Relaxed surfaces of Zn2TaN3 (Cmc21)

Miller indices refer to the conventional cell with roughly a = 9.8 Å, b = 5.7 Å, c = 5.3 Å. A slab's termination, or an adsorbate's site, needn't be the most stable one. Unless it was free, the lattice is the bulk crystal's, which may come from another functional.

A (100) slab (18 N, 6 Ta and 12 Zn atoms), relaxed in r2SCAN+rVV10:
36
Lattice="5.3318 0 0 0 5.7056 0 0 0 27.9915" pbc="T T F"
N 4.69 1.869 7.54
N 2.024 3.836 7.54
Zn 2.806 2.097 7.681
Zn 0.14 3.608 7.681
N 1.939 0.917 9.076
Ta 5.291 0.949 9.069
Ta 2.626 4.757 9.069
N 4.605 4.789 9.076
N 4.701 1.862 10.655
N 2.035 3.843 10.655
Zn 2.689 1.954 10.802
Zn 0.023 3.752 10.802
Zn 0.021 0.917 12.299
Zn 2.687 4.788 12.299
N 2.038 0.975 12.427
N 4.703 4.731 12.427
Ta 2.64 1.882 13.996
N 4.617 1.965 13.996
N 1.951 3.741 13.996
Ta 5.306 3.824 13.996
N 2.038 0.975 15.564
N 4.703 4.731 15.564
Zn 0.021 0.917 15.693
Zn 2.687 4.788 15.693
Zn 2.689 1.954 17.189
Zn 0.023 3.752 17.189
N 4.701 1.862 17.337
N 2.035 3.843 17.337
N 1.939 0.917 18.916
Ta 5.291 0.949 18.922
Ta 2.626 4.757 18.922
N 4.605 4.789 18.916
Zn 2.806 2.097 20.311
Zn 0.14 3.608 20.311
N 4.69 1.869 20.451
N 2.024 3.836 20.451

A (100) slab (30 N, 10 Ta and 20 Zn atoms), relaxed in r2SCAN+rVV10 with the first 20 atoms held:
60
Lattice="5.3318 0 0 0 5.7056 0 0 0 37.7354" pbc="T T F"
N 2.05 0.97 15.549
N 4.715 4.736 15.549
Zn 0.031 0.924 15.67
Zn 2.697 4.782 15.67
Zn 2.697 1.929 17.194
Zn 0.031 3.777 17.194
N 4.715 1.883 17.314
N 2.05 3.822 17.314
N 1.951 0.875 18.868
Ta 5.314 0.973 18.868
Ta 2.648 4.733 18.868
N 4.617 4.831 18.868
N 4.715 1.883 20.421
N 2.05 3.822 20.421
Zn 2.697 1.929 20.541
Zn 0.031 3.777 20.541
Zn 0.031 0.924 22.066
Zn 2.697 4.782 22.066
N 2.05 0.97 22.186
N 4.715 4.736 22.186
N 4.699 1.869 7.528
N 2.033 3.836 7.528
Zn 2.815 2.097 7.668
Zn 0.149 3.608 7.668
N 1.948 0.917 9.063
Ta 5.301 0.949 9.056
Ta 2.635 4.757 9.056
N 4.614 4.789 9.063
N 4.711 1.862 10.642
N 2.045 3.843 10.642
Zn 2.698 1.954 10.79
Zn 0.032 3.752 10.79
Zn 0.032 0.917 12.285
Zn 2.697 4.788 12.285
N 2.048 0.975 12.414
N 4.714 4.731 12.414
Ta 2.651 1.881 13.984
N 4.628 1.964 13.983
N 1.962 3.741 13.983
Ta 5.317 3.825 13.984
Ta 2.651 1.881 23.752
N 4.628 1.964 23.752
N 1.962 3.741 23.752
Ta 5.317 3.825 23.752
N 2.048 0.975 25.321
N 4.714 4.731 25.321
Zn 0.032 0.917 25.45
Zn 2.697 4.788 25.45
Zn 2.698 1.954 26.946
Zn 0.032 3.752 26.946
N 4.711 1.862 27.094
N 2.045 3.843 27.094
N 1.948 0.917 28.672
Ta 5.301 0.949 28.679
Ta 2.635 4.757 28.679
N 4.614 4.789 28.672
Zn 2.815 2.097 30.068
Zn 0.149 3.608 30.068
N 4.699 1.869 30.208
N 2.033 3.836 30.208
